Relaxed structures from a DFT study of a free-standing (010) film of 6 cation layers cut from monoclinic (P21/c) ZrO2; with 1 NH3 taken up on each face per 27 Å² cell

They can include metastable forms, forms that only their symmetry keeps from distorting, and reference structures, such as a clean host or a free molecule. Many lattices were held, and may come from another functional. Learned potentials proposed many of the starting structures, and made any amorphous part.

A film (6 H, 2 N, 24 O and 12 Zr atoms), relaxed in r2SCAN+rVV10:
44
Lattice="5.1297 0 0 0.84 5.2242 0 0 0 31.5" pbc="T T F"
H 2.962 2.981 6.977
H 3.83 1.671 7.423
N 3.242 2.419 7.772
H 1.507 4.096 8.075
O 3.008 5.065 8.153
O 0.801 3.438 8.263
Zr 1.678 1.535 9.088
Zr 4.154 3.8 9.323
O 4.905 1.653 9.828
O 2.709 2.749 10.52
O 2.324 0.155 10.604
O 5.446 4.331 10.973
Zr 3.921 1.103 11.593
Zr 2.065 4.148 12.043
O 0.531 0.88 12.624
O 3.237 2.528 13.053
O 3.67 5.145 13.21
O 0.95 3.488 13.64
Zr 1.682 1.529 14.229
Zr 4.314 3.719 14.658
O 5.027 1.741 15.241
O 2.315 0.109 15.725
O 2.736 2.721 15.774
O 5.447 4.353 16.259
Zr 3.894 1.107 16.841
Zr 2.102 4.141 17.271
O 0.53 0.876 17.86
O 3.25 2.532 18.29
O 3.657 5.14 18.446
O 0.951 3.492 18.876
Zr 1.645 1.536 19.457
Zr 4.341 3.714 19.907
O 5.026 1.718 20.527
O 2.744 2.767 20.896
O 2.289 0.136 20.98
O 5.325 4.265 21.673
Zr 3.734 1.188 22.177
Zr 2.098 4.147 22.412
O 0.381 0.826 23.236
O 2.589 2.453 23.347
H 1.087 1.484 23.425
N 3.662 5.031 23.728
H 4.25 4.283 24.078
H 2.542 0.369 24.523

A film (6 H, 2 N, 24 O and 12 Zr atoms), relaxed in r2SCAN+rVV10:
44
Lattice="5.1297 0 0 0.84 5.2242 0 0 0 31.6" pbc="T T F"
H 2.969 2.981 7.019
H 3.837 1.671 7.466
N 3.249 2.419 7.815
H 1.516 4.096 8.119
O 3.017 5.065 8.195
O 0.81 3.439 8.309
Zr 1.686 1.535 9.131
Zr 4.162 3.8 9.365
O 4.912 1.651 9.868
O 2.331 0.154 10.645
O 2.717 2.748 10.563
O 5.452 4.329 11.017
Zr 3.929 1.103 11.634
Zr 2.072 4.148 12.086
O 0.541 0.883 12.661
O 3.243 2.528 13.095
O 3.679 5.145 13.249
O 0.959 3.492 13.686
Zr 1.689 1.528 14.271
Zr 4.317 3.717 14.696
O 5.03 1.736 15.272
O 2.323 0.105 15.76
O 2.742 2.718 15.819
O 5.449 4.348 16.305
Zr 3.905 1.103 16.881
Zr 2.102 4.145 17.309
O 0.551 0.886 17.883
O 3.256 2.533 18.332
O 3.667 5.138 18.475
O 0.971 3.501 18.936
Zr 1.665 1.535 19.505
Zr 4.319 3.688 19.922
O 5.015 1.68 20.505
O 2.303 0.114 20.997
O 2.763 2.746 20.994
O 5.318 4.238 21.685
Zr 3.855 1.115 22.224
Zr 2.082 4.239 22.428
O 0.436 0.833 23.15
H 1.673 1.853 23.482
O 2.499 2.429 23.476
N 3.699 4.975 23.77
H 4.295 4.228 24.111
H 2.559 0.282 24.581
